Relaxed structures from a DFT study of HCOOH adsorbed on Mo(110)

They can include metastable forms and reference structures, such as a clean host or a free molecule. Learned potentials proposed many of the starting structures, and made any amorphous part.

A slab (CH2Mo64O2), relaxed in rev-vdW-DF2 with the first 32 atoms held:
69
Lattice="10.9074 0 0 -3.6358 10.2836 0 0 0 22.5" pbc="T T F"
Mo 0 0 6
Mo 2.727 0 6
Mo 5.454 0 6
Mo 8.181 0 6
Mo -0.909 2.571 6
Mo 1.818 2.571 6
Mo 4.545 2.571 6
Mo 7.272 2.571 6
Mo -1.818 5.142 6
Mo 0.909 5.142 6
Mo 3.636 5.142 6
Mo 6.363 5.142 6
Mo -2.727 7.713 6
Mo 0 7.713 6
Mo 2.727 7.713 6
Mo 5.454 7.713 6
Mo 0.909 1.285 8.226
Mo 3.636 1.285 8.226
Mo 6.363 1.285 8.226
Mo 9.089 1.285 8.226
Mo 0 3.856 8.226
Mo 2.727 3.856 8.226
Mo 5.454 3.856 8.226
Mo 8.181 3.856 8.226
Mo -0.909 6.427 8.226
Mo 1.818 6.427 8.226
Mo 4.545 6.427 8.226
Mo 7.272 6.427 8.226
Mo -1.818 8.998 8.226
Mo 0.909 8.998 8.226
Mo 3.636 8.998 8.226
Mo 6.363 8.998 8.226
Mo 4.57 2.609 10.405
Mo 8.17 7.683 10.432
Mo 5.445 0.009 10.47
Mo 8.181 0.002 10.453
Mo -0.893 2.563 10.461
Mo 1.83 2.563 10.478
Mo 7.278 2.571 10.462
Mo -1.815 5.135 10.463
Mo 0.908 5.138 10.463
Mo 3.632 5.147 10.461
Mo 6.365 5.146 10.461
Mo -0.006 7.718 10.479
Mo 2.704 7.727 10.465
Mo 5.448 7.713 10.466
Mo -3.621 10.276 10.474
Mo -0.902 10.274 10.492
Mo 3.701 1.338 12.606
Mo 6.372 1.3 12.593
Mo 9.121 1.258 12.595
Mo 0.026 3.829 12.601
Mo 2.73 3.859 12.601
Mo 5.449 3.873 12.588
Mo 8.184 3.858 12.592
Mo -0.934 6.427 12.598
Mo 1.79 6.441 12.602
Mo 4.548 6.416 12.594
Mo 7.273 6.409 12.602
Mo -1.85 8.928 12.618
Mo 3.597 9.02 12.596
Mo 6.324 8.971 12.577
Mo 0.868 1.266 12.684
Mo 0.959 8.955 12.744
O 1.794 0.063 14.233
C 3.123 0.452 14.538
O 0.284 9.526 14.792
H -0.237 8.872 15.31
H 3.124 1.054 15.461

A slab (CH2Mo64O2), relaxed in rev-vdW-DF2 with the first 32 atoms held:
69
Lattice="10.9074 0 0 -3.6358 10.2836 0 0 0 22.5" pbc="T T F"
Mo 0 0 6
Mo 2.727 0 6
Mo 5.454 0 6
Mo 8.181 0 6
Mo -0.909 2.571 6
Mo 1.818 2.571 6
Mo 4.545 2.571 6
Mo 7.272 2.571 6
Mo -1.818 5.142 6
Mo 0.909 5.142 6
Mo 3.636 5.142 6
Mo 6.363 5.142 6
Mo -2.727 7.713 6
Mo 0 7.713 6
Mo 2.727 7.713 6
Mo 5.454 7.713 6
Mo 0.909 1.285 8.226
Mo 3.636 1.285 8.226
Mo 6.363 1.285 8.226
Mo 9.089 1.285 8.226
Mo 0 3.856 8.226
Mo 2.727 3.856 8.226
Mo 5.454 3.856 8.226
Mo 8.181 3.856 8.226
Mo -0.909 6.427 8.226
Mo 1.818 6.427 8.226
Mo 4.545 6.427 8.226
Mo 7.272 6.427 8.226
Mo -1.818 8.998 8.226
Mo 0.909 8.998 8.226
Mo 3.636 8.998 8.226
Mo 6.363 8.998 8.226
Mo 3.664 5.179 10.405
Mo 7.247 10.264 10.432
Mo 2.715 0.012 10.474
Mo 5.44 0.013 10.461
Mo 8.173 0 10.463
Mo -0.903 2.567 10.479
Mo 1.806 2.574 10.491
Mo 4.533 2.58 10.478
Mo 7.268 2.569 10.463
Mo -1.797 5.125 10.465
Mo 0.92 5.137 10.47
Mo 6.369 5.14 10.461
Mo -2.725 7.708 10.466
Mo 0.002 7.714 10.453
Mo 2.724 7.718 10.462
Mo 5.457 7.717 10.461
Mo 0.853 1.232 12.617
Mo 6.328 1.301 12.601
Mo 9.098 1.261 12.598
Mo 8.203 3.835 12.602
Mo 2.755 3.935 12.606
Mo 5.455 3.86 12.601
Mo -0.876 6.398 12.596
Mo 1.828 6.441 12.593
Mo 4.562 6.428 12.588
Mo 7.26 6.427 12.594
Mo -1.83 8.953 12.577
Mo 0.872 9.019 12.595
Mo 3.636 9.002 12.592
Mo 6.345 8.993 12.602
Mo 3.631 1.24 12.684
Mo -0.058 3.889 12.744
O 2.187 1.713 14.234
C 2.112 3.095 14.538
O 0.706 3.444 14.793
H 0.264 2.738 15.315
H 2.679 3.297 15.462

A slab (CH2Mo64O2), relaxed in rev-vdW-DF2 with the first 32 atoms held:
69
Lattice="10.9074 0 0 -3.6358 10.2836 0 0 0 22.5" pbc="T T F"
Mo 0 0 6
Mo 2.727 0 6
Mo 5.454 0 6
Mo 8.181 0 6
Mo -0.909 2.571 6
Mo 1.818 2.571 6
Mo 4.545 2.571 6
Mo 7.272 2.571 6
Mo -1.818 5.142 6
Mo 0.909 5.142 6
Mo 3.636 5.142 6
Mo 6.363 5.142 6
Mo -2.727 7.713 6
Mo 0 7.713 6
Mo 2.727 7.713 6
Mo 5.454 7.713 6
Mo 0.909 1.285 8.226
Mo 3.636 1.285 8.226
Mo 6.363 1.285 8.226
Mo 9.089 1.285 8.226
Mo 0 3.856 8.226
Mo 2.727 3.856 8.226
Mo 5.454 3.856 8.226
Mo 8.181 3.856 8.226
Mo -0.909 6.427 8.226
Mo 1.818 6.427 8.226
Mo 4.545 6.427 8.226
Mo 7.272 6.427 8.226
Mo -1.818 8.998 8.226
Mo 0.909 8.998 8.226
Mo 3.636 8.998 8.226
Mo 6.363 8.998 8.226
Mo 7.261 2.542 10.434
Mo 3.634 5.144 10.448
Mo 0.012 7.732 10.445
Mo -0.001 -0.001 10.459
Mo 2.723 0.01 10.463
Mo 1.799 2.582 10.471
Mo 4.536 2.573 10.464
Mo 9.991 2.572 10.467
Mo 0.899 5.145 10.464
Mo 6.373 5.135 10.476
Mo 9.088 5.139 10.475
Mo -2.716 7.703 10.486
Mo 2.738 7.714 10.459
Mo 5.475 7.704 10.464
Mo 1.815 10.281 10.462
Mo 4.553 10.276 10.462
Mo 0.89 1.314 12.597
Mo 3.644 1.279 12.605
Mo 6.367 1.278 12.592
Mo 9.094 1.286 12.599
Mo 5.392 3.839 12.574
Mo 8.152 3.771 12.617
Mo 2.69 3.877 12.599
Mo 1.867 6.434 12.587
Mo 4.574 6.405 12.603
Mo -0.787 6.519 12.641
Mo -1.827 9.046 12.588
Mo 0.92 9.04 12.59
Mo 3.646 9.001 12.593
Mo 6.394 8.965 12.611
Mo -0.049 3.913 12.68
Mo 7.243 6.403 12.674
O 8.12 5.052 14.278
C -1.391 4.994 14.437
O -0.934 6.336 14.829
H -1.694 6.811 15.237
H -1.117 4.306 15.257

A slab (CH2Mo64O2), relaxed in rev-vdW-DF2 with the first 32 atoms held:
69
Lattice="10.9074 0 0 -3.6358 10.2836 0 0 0 22.5" pbc="T T F"
Mo 0 0 6
Mo 2.727 0 6
Mo 5.454 0 6
Mo 8.181 0 6
Mo -0.909 2.571 6
Mo 1.818 2.571 6
Mo 4.545 2.571 6
Mo 7.272 2.571 6
Mo -1.818 5.142 6
Mo 0.909 5.142 6
Mo 3.636 5.142 6
Mo 6.363 5.142 6
Mo -2.727 7.713 6
Mo 0 7.713 6
Mo 2.727 7.713 6
Mo 5.454 7.713 6
Mo 0.909 1.285 8.226
Mo 3.636 1.285 8.226
Mo 6.363 1.285 8.226
Mo 9.089 1.285 8.226
Mo 0 3.856 8.226
Mo 2.727 3.856 8.226
Mo 5.454 3.856 8.226
Mo 8.181 3.856 8.226
Mo -0.909 6.427 8.226
Mo 1.818 6.427 8.226
Mo 4.545 6.427 8.226
Mo 7.272 6.427 8.226
Mo -1.818 8.998 8.226
Mo 0.909 8.998 8.226
Mo 3.636 8.998 8.226
Mo 6.363 8.998 8.226
Mo 4.569 2.59 10.433
Mo 8.153 7.676 10.405
Mo 5.447 0.003 10.479
Mo 8.184 0.002 10.463
Mo -0.896 2.558 10.461
Mo 1.83 2.559 10.474
Mo 7.279 2.571 10.463
Mo -1.816 5.136 10.462
Mo 0.907 5.141 10.453
Mo 3.634 5.147 10.466
Mo 6.359 5.138 10.461
Mo -0.011 7.718 10.47
Mo 2.706 7.729 10.465
Mo 5.448 7.715 10.462
Mo -3.624 10.275 10.478
Mo -0.897 10.28 10.491
Mo 3.692 1.338 12.617
Mo 6.355 1.31 12.598
Mo 9.124 1.27 12.601
Mo 0.037 3.836 12.595
Mo 2.739 3.902 12.577
Mo 5.471 3.861 12.602
Mo 8.18 3.853 12.592
Mo -0.919 6.413 12.593
Mo 4.557 6.428 12.594
Mo 7.255 6.426 12.588
Mo 1.785 6.457 12.596
Mo -1.846 8.919 12.606
Mo 3.613 9.02 12.601
Mo 6.361 8.995 12.601
Mo 0.914 1.331 12.684
Mo 0.966 8.966 12.744
O 2.359 0.859 14.234
C -1.202 9.76 14.538
O 0.204 9.41 14.792
H 0.646 10.115 15.315
H -1.768 9.558 15.462

A slab (CH2Mo64O2), relaxed in rev-vdW-DF2 with the first 32 atoms held:
69
Lattice="10.9074 0 0 -3.6358 10.2836 0 0 0 22.5" pbc="T T F"
Mo 0 0 6
Mo 2.727 0 6
Mo 5.454 0 6
Mo 8.181 0 6
Mo -0.909 2.571 6
Mo 1.818 2.571 6
Mo 4.545 2.571 6
Mo 7.272 2.571 6
Mo -1.818 5.142 6
Mo 0.909 5.142 6
Mo 3.636 5.142 6
Mo 6.363 5.142 6
Mo -2.727 7.713 6
Mo 0 7.713 6
Mo 2.727 7.713 6
Mo 5.454 7.713 6
Mo 0.909 1.285 8.226
Mo 3.636 1.285 8.226
Mo 6.363 1.285 8.226
Mo 9.089 1.285 8.226
Mo 0 3.856 8.226
Mo 2.727 3.856 8.226
Mo 5.454 3.856 8.226
Mo 8.181 3.856 8.226
Mo -0.909 6.427 8.226
Mo 1.818 6.427 8.226
Mo 4.545 6.427 8.226
Mo 7.272 6.427 8.226
Mo -1.818 8.998 8.226
Mo 0.909 8.998 8.226
Mo 3.636 8.998 8.226
Mo 6.363 8.998 8.226
Mo -0.886 2.59 10.433
Mo 2.7 7.675 10.405
Mo 2.73 0.003 10.461
Mo 8.194 -0.001 10.49
Mo 10.901 0.006 10.478
Mo 1.824 2.569 10.464
Mo 4.558 2.558 10.461
Mo 7.285 2.559 10.476
Mo -1.82 5.147 10.466
Mo 0.905 5.137 10.462
Mo 3.637 5.134 10.46
Mo 6.361 5.14 10.451
Mo -0.007 7.715 10.462
Mo 5.444 7.718 10.467
Mo 8.159 7.729 10.464
Mo 1.829 10.275 10.477
Mo 0.901 1.309 12.596
Mo 3.673 1.271 12.6
Mo 9.148 1.336 12.627
Mo 5.49 3.84 12.596
Mo 0.018 3.863 12.601
Mo 2.728 3.856 12.593
Mo 8.191 3.905 12.579
Mo -0.898 6.428 12.595
Mo 1.804 6.427 12.587
Mo 4.537 6.412 12.594
Mo 7.236 6.457 12.602
Mo 3.604 8.92 12.603
Mo -1.839 9.015 12.601
Mo 0.903 8.996 12.602
Mo 6.368 1.328 12.681
Mo 6.417 8.962 12.735
O 7.813 0.849 14.232
C 4.242 9.763 14.53
O 5.683 9.48 14.811
H 5.73 8.662 15.345
H 3.685 9.55 15.459
